Relaxed structures: Sr3Ga3Ge2SbO14

In Sr3Ga3Ge2SbO14, every Sr atom was replaced by Ca, Ba or Pb. Each began in the structure of Sr3Ga3Ge2SbO14, and the atoms and the lattice relaxed within its symmetry.

Sr3Ga3Ge2SbO14 (P321), relaxed in HSE06 (our DFT code):
{"group": "P321", "cell": {"a": 8.399, "c": 5.128}, "sites": [["Ga", "3f", 0, 0.7539, 0.5], ["Ge", "2d", "1/3", "2/3", 0.471], ["O", "2d", "1/3", "2/3", 0.8049], ["O", "6g", 0.0902, 0.2175, 0.7695], ["O", "6g", 0.159, 0.6951, 0.3254], ["Sb", "1a", 0, 0, 0], ["Sr", "3e", 0, 0.4267, 0]]}

Sr3Ga3Ge2SbO14 (P321), relaxed in SG4 (VASP):
{"group": "P321", "cell": {"a": 8.362, "c": 5.141}, "sites": [["Ga", "3f", 0, 0.7564, 0.5], ["Ge", "2d", "1/3", "2/3", 0.4715], ["O", "2d", "1/3", "2/3", 0.8065], ["O", "6g", 0.0873, 0.2197, 0.768], ["O", "6g", 0.159, 0.6969, 0.3213], ["Sb", "1a", 0, 0, 0], ["Sr", "3e", 0, 0.4295, 0]]}

Ca3Ga3Ge2SbO14 (P321), relaxed in PBEsol (our DFT code):
{"group": "P321", "cell": {"a": 8.149, "c": 5.052}, "sites": [["Ca", "3e", 0, 0.4254, 0], ["Ga", "3f", 0, 0.7541, 0.5], ["Ge", "2d", "1/3", "2/3", 0.4592], ["O", "2d", "1/3", "2/3", 0.8006], ["O", "6g", 0.0784, 0.223, 0.7629], ["O", "6g", 0.1458, 0.6806, 0.3012], ["Sb", "1a", 0, 0, 0]]}

Ca3Ga3Ge2SbO14 (P321), relaxed in r2SCAN (our DFT code):
{"group": "P321", "cell": {"a": 8.171, "c": 5.046}, "sites": [["Ca", "3e", 0, 0.4245, 0], ["Ga", "3f", 0, 0.7529, 0.5], ["Ge", "2d", "1/3", "2/3", 0.4587], ["O", "2d", "1/3", "2/3", 0.7989], ["O", "6g", 0.0811, 0.2221, 0.7642], ["O", "6g", 0.1473, 0.6816, 0.3041], ["Sb", "1a", 0, 0, 0]]}

Ca3Ga3Ge2SbO14 (P321), relaxed in SG4 (VASP):
{"group": "P321", "cell": {"a": 8.154, "c": 5.06}, "sites": [["Ca", "3e", 0, 0.4259, 0], ["Ga", "3f", 0, 0.7548, 0.5], ["Ge", "2d", "1/3", "2/3", 0.4595], ["O", "2d", "1/3", "2/3", 0.8001], ["O", "6g", 0.0783, 0.2228, 0.763], ["O", "6g", 0.1464, 0.6814, 0.3025], ["Sb", "1a", 0, 0, 0]]}

Ba3Ga3Ge2SbO14 (P321), relaxed in PBEsol (our DFT code):
{"group": "P321", "cell": {"a": 8.583, "c": 5.218}, "sites": [["Ba", "3e", 0, 0.4319, 0], ["Ga", "3f", 0, 0.7559, 0.5], ["Ge", "2d", "1/3", "2/3", 0.4835], ["O", "2d", "1/3", "2/3", 0.8134], ["O", "6g", 0.0965, 0.2163, 0.7726], ["O", "6g", 0.1687, 0.7077, 0.3414], ["Sb", "1a", 0, 0, 0]]}

Ba3Ga3Ge2SbO14 (P321), relaxed in SG4 (VASP):
{"group": "P321", "cell": {"a": 8.583, "c": 5.22}, "sites": [["Ba", "3e", 0, 0.4322, 0], ["Ga", "3f", 0, 0.7563, 0.5], ["Ge", "2d", "1/3", "2/3", 0.4838], ["O", "2d", "1/3", "2/3", 0.8134], ["O", "6g", 0.0962, 0.2162, 0.7726], ["O", "6g", 0.1688, 0.7077, 0.3424], ["Sb", "1a", 0, 0, 0]]}

Pb3Ga3Ge2SbO14 (P321), relaxed in SG4 (VASP):
{"group": "P321", "cell": {"a": 8.435, "c": 5.137}, "sites": [["Ga", "3f", 0, 0.7543, 0.5], ["Ge", "2d", "1/3", "2/3", 0.4747], ["O", "2d", "1/3", "2/3", 0.8111], ["O", "6g", 0.0872, 0.2174, 0.7676], ["O", "6g", 0.1633, 0.7022, 0.327], ["Pb", "3e", 0, 0.4237, 0], ["Sb", "1a", 0, 0, 0]]}

Ca3Ga3Ge2SbO14 (P321), held on the lattice of Sr3Ga3Ge2SbO14, relaxed in HSE06 (our DFT code):
{"group": "P321", "cell": {"a": 8.4, "c": 5.128}, "sites": [["Ca", "3e", 0, 0.4197, 0], ["Ga", "3f", 0, 0.7485, 0.5], ["Ge", "2d", "1/3", "2/3", 0.4613], ["O", "2d", "1/3", "2/3", 0.7965], ["O", "6g", 0.0885, 0.2194, 0.7681], ["O", "6g", 0.1484, 0.6785, 0.3142], ["Sb", "1a", 0, 0, 0]]}

Ca3Ga3Ge2SbO14 (P321), held on the lattice of Sr3Ga3Ge2SbO14, relaxed in PBEsol (our DFT code):
{"group": "P321", "cell": {"a": 8.353, "c": 5.133}, "sites": [["Ca", "3e", 0, 0.4216, 0], ["Ga", "3f", 0, 0.7503, 0.5], ["Ge", "2d", "1/3", "2/3", 0.4612], ["O", "2d", "1/3", "2/3", 0.7985], ["O", "6g", 0.0851, 0.2217, 0.7661], ["O", "6g", 0.1468, 0.6783, 0.3085], ["Sb", "1a", 0, 0, 0]]}

Ca3Ga3Ge2SbO14 (P321), held on the lattice of Sr3Ga3Ge2SbO14, relaxed in r2SCAN (our DFT code):
{"group": "P321", "cell": {"a": 8.38, "c": 5.13}, "sites": [["Ca", "3e", 0, 0.4206, 0], ["Ga", "3f", 0, 0.7492, 0.5], ["Ge", "2d", "1/3", "2/3", 0.4613], ["O", "2d", "1/3", "2/3", 0.7973], ["O", "6g", 0.0876, 0.2205, 0.7672], ["O", "6g", 0.1485, 0.6797, 0.3121], ["Sb", "1a", 0, 0, 0]]}

Ca3Ga3Ge2SbO14 (P321), held on the lattice of Sr3Ga3Ge2SbO14, relaxed in SG4 (VASP):
{"group": "P321", "cell": {"a": 8.362, "c": 5.141}, "sites": [["Ca", "3e", 0, 0.4219, 0], ["Ga", "3f", 0, 0.7508, 0.5], ["Ge", "2d", "1/3", "2/3", 0.4617], ["O", "2d", "1/3", "2/3", 0.7982], ["O", "6g", 0.0851, 0.2214, 0.7663], ["O", "6g", 0.1475, 0.6792, 0.3099], ["Sb", "1a", 0, 0, 0]]}
